Relaxed structures from a DFT study of C2H6 adsorbed on a free sheet of graphene

They can include metastable forms and reference structures, such as a clean host or a free molecule. Learned potentials proposed many of the starting structures, and made any amorphous part.

A slab (C52H6), relaxed in r2SCAN+rVV10 with the first atom held:
58
Lattice="12.2736 0 0 -6.1368 10.6293 0 0 0 21" pbc="T T F"
C 0 0 5.001
C 2.455 0 4.996
C 4.909 0 4.993
C 7.364 0 4.993
C 9.819 0 4.996
C 0 1.417 4.989
C 2.455 1.417 4.992
C 4.909 1.417 4.991
C 7.364 1.417 4.989
C 9.819 1.417 4.987
C -1.228 2.126 4.98
C 1.227 2.126 4.986
C 3.682 2.126 4.99
C 6.137 2.126 4.989
C 8.591 2.126 4.983
C -1.228 3.543 4.971
C 1.227 3.543 4.982
C 3.682 3.543 4.989
C 6.137 3.543 4.987
C 8.592 3.543 4.976
C -2.455 4.252 4.969
C -0.001 4.252 4.977
C 2.454 4.252 4.987
C 4.909 4.252 4.989
C 7.364 4.252 4.983
C -2.455 5.669 4.977
C 0 5.669 4.983
C 2.455 5.669 4.99
C 4.909 5.669 4.991
C 7.364 5.669 4.986
C -3.682 6.378 4.985
C -1.228 6.377 4.984
C 1.227 6.378 4.989
C 3.682 6.378 4.993
C 6.137 6.378 4.992
C -3.682 7.795 4.992
C -1.228 7.795 4.99
C 1.227 7.795 4.993
C 3.682 7.795 4.997
C 6.137 7.795 4.997
C -4.91 8.503 4.998
C -2.455 8.503 4.993
C 0 8.504 4.992
C 2.455 8.504 4.996
C 4.909 8.504 5
C -4.909 9.921 5
C -2.455 9.921 4.995
C 0 9.921 4.993
C 2.455 9.921 4.996
C 4.909 9.921 5
H 0.083 2.81 7.587
H 9.829 2.977 7.743
H -1.705 4.567 7.906
C -1.79 3.583 8.373
C -0.426 2.93 8.545
H -0.512 1.94 8.997
H 0.224 3.529 9.187
H 9.983 3.716 9.334

A slab (C52H6), relaxed in r2SCAN+rVV10 with the first atom held:
58
Lattice="12.2736 0 0 -6.1368 10.6293 0 0 0 21" pbc="T T F"
C 0 0 5.001
C 2.455 0 5.011
C 4.91 0 5.012
C 7.365 0 4.997
C 9.819 0 4.993
C 0 1.417 5.005
C 2.455 1.417 5.012
C 4.91 1.417 5.014
C 7.364 1.417 5.006
C 9.819 1.417 5.002
C -1.227 2.126 5.008
C 1.227 2.126 5.011
C 3.682 2.126 5.015
C 6.137 2.126 5.014
C 8.592 2.126 5.008
C -1.227 3.543 5.014
C 1.228 3.543 5.015
C 3.682 3.543 5.017
C 6.137 3.543 5.018
C 8.592 3.543 5.016
C -2.455 4.252 5.017
C 0 4.252 5.016
C 2.455 4.252 5.016
C 4.91 4.252 5.018
C 7.364 4.252 5.018
C -2.454 5.669 5.019
C 0 5.669 5.016
C 2.455 5.669 5.014
C 4.91 5.669 5.016
C 7.364 5.669 5.018
C -3.682 6.378 5.018
C -1.227 6.378 5.017
C 1.228 6.378 5.013
C 3.682 6.378 5.012
C 6.137 6.378 5.016
C -3.682 7.795 5.016
C -1.227 7.795 5.015
C 1.228 7.795 5.006
C 3.682 7.795 5.003
C 6.137 7.795 5.01
C -4.909 8.504 5.011
C -2.455 8.504 5.015
C 0 8.504 5.009
C 2.455 8.504 4.996
C 4.909 8.504 5.003
C -4.909 9.921 5.007
C -2.454 9.921 5.014
C 0.001 9.921 5.006
C 2.455 9.921 4.989
C 4.909 9.921 4.998
H 3.271 9.341 7.935
H 1.515 9.465 7.885
H 8.635 0.294 7.965
C 2.416 9.896 8.327
C 2.368 9.844 9.848
H 2.283 8.816 10.205
H 1.513 10.399 10.237
H 3.268 10.273 10.29
